Relaxed crystal structures

ScMg2Ag (F-43m), relaxed in r2SCAN:
{"group": "F-43m", "cell": {"a": 6.84}, "sites": [["Sc", "4a", 0, 0, 0], ["Mg", "4b", 0.5, 0.5, 0.5], ["Mg", "4c", 0.25, 0.25, 0.25], ["Ag", "4d", 0.75, 0.75, 0.75]]}

Sc2ZrN3 (Immm), relaxed in r2SCAN:
{"group": "Immm", "cell": {"a": 3.202, "b": 4.52, "c": 9.597}, "sites": [["Sc", "4i", 0, 0, 0.3322], ["Zr", "2a", 0, 0, 0], ["N", "2d", 0.5, 0, 0.5], ["N", "4j", 0.5, 0, 0.1659]]}

Sc2ZrN3 (C2/m), relaxed in r2SCAN:
{"group": "C2/m", "cell": {"a": 5.543, "b": 9.6, "c": 5.54, "beta": 109.46}, "sites": [["Zr", "4g", 0, 0.1667, 0], ["Sc", "2b", 0, 0.5, 0], ["Sc", "2c", 0, 0, 0.5], ["Sc", "4h", 0, 0.3346, 0.5], ["N", "4i", 0.249, 0, 0.2489], ["N", "8j", 0.2501, 0.333, 0.2489]]}

Sc2Hf3N4 (P-3m1), relaxed in r2SCAN:
{"group": "P-3m1", "cell": {"a": 3.199, "c": 12.956}, "sites": [["Sc", "2d", "1/3", "2/3", 0.2038], ["Hf", "1a", 0, 0, 0], ["Hf", "2d", "1/3", "2/3", 0.5994], ["N", "2c", 0, 0, 0.3007], ["N", "2d", "1/3", "2/3", 0.9038]]}

Sc2Hf3N4 (C2/m), relaxed in r2SCAN:
{"group": "I2/m", "cell": {"a": 7.214, "b": 4.481, "c": 7.126, "beta": 90.21}, "sites": [["Hf", "2b", 0, 0.5, 0], ["Hf", "4i", 0.3112, 0, 0.8932], ["Sc", "4i", 0.1086, 0, 0.3095], ["N", "4i", 0.4041, 0, 0.1997], ["N", "4i", 0.7999, 0, 0.4004]]}

Sc3ZrN4 (Cmmm), relaxed in PBEsol:
{"group": "Cmmm", "cell": {"a": 6.346, "b": 8.961, "c": 3.174}, "sites": [["Sc", "2a", 0, 0, 0], ["Sc", "4f", 0.25, 0.25, 0.5], ["Zr", "2b", 0.5, 0, 0], ["N", "4h", 0.2507, 0, 0.5], ["N", "4i", 0, 0.2509, 0]]}

ScMg2Ag (Fm-3m), relaxed in r2SCAN:
{"group": "Fm-3m", "cell": {"a": 6.804}, "sites": [["Sc", "4a", 0, 0, 0], ["Ag", "4b", 0.5, 0.5, 0.5], ["Mg", "8c", 0.25, 0.25, 0.25]]}
